Relaxed structures from a DFT study of an adlayer of atomic I on Mo/N-terminated β-Mo2N(001)

They can include metastable forms and reference structures, such as a clean host or a free molecule. Learned potentials proposed many of the starting structures, and made any amorphous part.

A slab (I7Mo72N36), relaxed in rev-vdW-DF2 with the first 72 atoms held:
115
Lattice="12.0037 0 0 -3.0009 9.0027 0 0 0 25" pbc="T T F"
Mo 1.511 1.5 6
Mo 7.512 1.5 6
Mo -1.49 4.501 6
Mo 4.511 4.501 6
Mo 1.51 7.502 6
Mo 7.512 7.502 6
N 0.01 0 6.094
N 6.012 0 6.094
N 3.011 3.001 6.094
N 9.013 3.001 6.094
N 0.01 6.002 6.094
N 6.012 6.002 6.094
Mo 4.511 1.5 6.188
Mo 10.513 1.5 6.188
Mo 1.511 4.501 6.188
Mo 7.512 4.501 6.188
Mo -1.49 7.502 6.188
Mo 4.511 7.502 6.188
Mo 3.011 0 7.997
Mo 9.013 0 7.997
Mo 0.01 3.001 7.997
Mo 6.012 3.001 7.997
Mo 3.011 6.002 7.997
Mo 9.013 6.002 7.997
N 1.511 1.5 8.091
N 7.512 1.5 8.091
N -1.49 4.501 8.091
N 4.511 4.501 8.091
N 1.51 7.502 8.091
N 7.512 7.502 8.091
Mo 0.01 0 8.185
Mo 6.012 0 8.185
Mo 3.011 3.001 8.185
Mo 9.013 3.001 8.185
Mo 0.01 6.002 8.185
Mo 6.012 6.002 8.185
Mo 4.511 1.5 9.993
Mo 10.513 1.5 9.993
Mo 1.511 4.501 9.993
Mo 7.512 4.501 9.993
Mo -1.49 7.502 9.993
Mo 4.511 7.502 9.993
N 3.011 0 10.088
N 9.013 0 10.088
N 0.01 3.001 10.088
N 6.012 3.001 10.088
N 3.011 6.002 10.088
N 9.013 6.002 10.088
Mo 1.511 1.5 10.182
Mo 7.512 1.5 10.182
Mo -1.49 4.501 10.182
Mo 4.511 4.501 10.182
Mo 1.51 7.502 10.182
Mo 7.512 7.502 10.182
Mo 0.01 0 11.99
Mo 6.012 0 11.99
Mo 3.011 3.001 11.99
Mo 9.013 3.001 11.99
Mo 0.01 6.002 11.99
Mo 6.012 6.002 11.99
N 4.511 1.5 12.084
N 10.513 1.5 12.084
N 1.511 4.501 12.084
N 7.512 4.501 12.084
N -1.49 7.502 12.084
N 4.511 7.502 12.084
Mo 3.011 0 12.178
Mo 9.013 0 12.178
Mo 0.01 3.001 12.178
Mo 6.012 3.001 12.178
Mo 3.011 6.002 12.178
Mo 9.013 6.002 12.178
N 3.026 3.01 14.049
N -2.989 9 14.028
N 2.995 8.988 14.022
Mo 1.517 1.505 14.059
Mo 7.503 1.507 14.055
N 8.991 2.988 14.071
N 0.005 5.978 14.08
N 6.004 6.003 14.069
Mo 1.526 7.504 14.15
Mo 7.527 7.513 14.094
Mo 10.522 1.514 14.206
Mo 4.528 4.492 14.235
Mo 7.497 4.492 14.235
Mo 10.498 4.499 14.181
Mo -1.457 7.518 14.223
Mo 4.54 1.546 14.274
Mo 1.557 4.538 14.279
Mo 4.523 7.525 14.265
Mo -0.036 2.967 15.921
Mo -0.055 8.981 15.931
Mo 8.992 5.956 15.967
Mo 5.969 8.926 15.969
Mo 0.057 0.068 16.061
Mo 6.059 0.112 16.084
N 1.547 1.569 16.113
N 7.655 1.564 16.092
Mo 6.014 2.93 16.056
Mo 9.165 3.138 16.105
Mo 2.947 5.979 16.052
Mo 6.026 6.014 16.124
Mo 3.056 3.028 16.151
Mo 0.121 6.161 16.153
N 7.57 7.517 16.15
N 1.603 7.665 16.216
N 4.54 4.526 16.345
N -1.337 4.633 16.266
I 10.731 1.77 18.198
I 7.85 4.635 18.219
I -1.479 7.84 18.176
I 5.264 7.513 18.383
I 5.911 1.301 18.585
I 1.521 5.814 18.579
I 2.73 2.602 18.86

A slab (I7Mo72N36), relaxed in rev-vdW-DF2 with the first 72 atoms held:
115
Lattice="12.0037 0 0 -3.0009 9.0027 0 0 0 25" pbc="T T F"
Mo 1.511 1.5 6
Mo 7.512 1.5 6
Mo -1.49 4.501 6
Mo 4.511 4.501 6
Mo 1.51 7.502 6
Mo 7.512 7.502 6
N 0.01 0 6.094
N 6.012 0 6.094
N 3.011 3.001 6.094
N 9.013 3.001 6.094
N 0.01 6.002 6.094
N 6.012 6.002 6.094
Mo 4.511 1.5 6.188
Mo 10.513 1.5 6.188
Mo 1.511 4.501 6.188
Mo 7.512 4.501 6.188
Mo -1.49 7.502 6.188
Mo 4.511 7.502 6.188
Mo 3.011 0 7.997
Mo 9.013 0 7.997
Mo 0.01 3.001 7.997
Mo 6.012 3.001 7.997
Mo 3.011 6.002 7.997
Mo 9.013 6.002 7.997
N 1.511 1.5 8.091
N 7.512 1.5 8.091
N -1.49 4.501 8.091
N 4.511 4.501 8.091
N 1.51 7.502 8.091
N 7.512 7.502 8.091
Mo 0.01 0 8.185
Mo 6.012 0 8.185
Mo 3.011 3.001 8.185
Mo 9.013 3.001 8.185
Mo 0.01 6.002 8.185
Mo 6.012 6.002 8.185
Mo 4.511 1.5 9.993
Mo 10.513 1.5 9.993
Mo 1.511 4.501 9.993
Mo 7.512 4.501 9.993
Mo -1.49 7.502 9.993
Mo 4.511 7.502 9.993
N 3.011 0 10.088
N 9.013 0 10.088
N 0.01 3.001 10.088
N 6.012 3.001 10.088
N 3.011 6.002 10.088
N 9.013 6.002 10.088
Mo 1.511 1.5 10.182
Mo 7.512 1.5 10.182
Mo -1.49 4.501 10.182
Mo 4.511 4.501 10.182
Mo 1.51 7.502 10.182
Mo 7.512 7.502 10.182
Mo 0.01 0 11.99
Mo 6.012 0 11.99
Mo 3.011 3.001 11.99
Mo 9.013 3.001 11.99
Mo 0.01 6.002 11.99
Mo 6.012 6.002 11.99
N 4.511 1.5 12.084
N 10.513 1.5 12.084
N 1.511 4.501 12.084
N 7.512 4.501 12.084
N -1.49 7.502 12.084
N 4.511 7.502 12.084
Mo 3.011 0 12.178
Mo 9.013 0 12.178
Mo 0.01 3.001 12.178
Mo 6.012 3.001 12.178
Mo 3.011 6.002 12.178
Mo 9.013 6.002 12.178
N 3.014 2.999 14.027
N 8.997 2.986 14.023
N 6.026 6.012 14.049
N 0.002 0.001 14.07
Mo 1.526 1.511 14.099
Mo -1.499 4.507 14.051
Mo 4.519 4.507 14.053
N -0.013 5.989 14.071
N 3.007 8.979 14.083
Mo 4.545 1.516 14.223
Mo 7.528 1.503 14.153
Mo 1.519 4.515 14.206
Mo -1.506 7.493 14.234
Mo 1.494 7.5 14.181
Mo 7.527 7.493 14.234
Mo 10.525 1.523 14.264
Mo 7.541 4.547 14.274
Mo 4.557 7.539 14.28
Mo 5.946 2.98 15.931
Mo 2.966 5.967 15.92
Mo -0.034 2.925 15.969
Mo -0.011 8.955 15.967
Mo 0.025 0.012 16.124
Mo 3.053 3.063 16.059
Mo 9.059 3.112 16.084
N -1.35 4.565 16.088
N 4.544 4.567 16.107
Mo 9.014 5.931 16.055
Mo 6.055 6.029 16.15
Mo 0.162 6.139 16.105
Mo 5.95 8.98 16.055
Mo 6.124 0.16 16.154
N 1.566 1.513 16.156
N 7.604 1.664 16.22
N 7.539 7.527 16.344
N 1.665 7.634 16.266
I 4.521 1.837 18.176
I 1.723 4.769 18.196
I -1.152 7.639 18.22
I 11.251 1.511 18.378
I 8.91 4.311 18.582
I 4.519 8.811 18.581
I 5.721 5.598 18.857
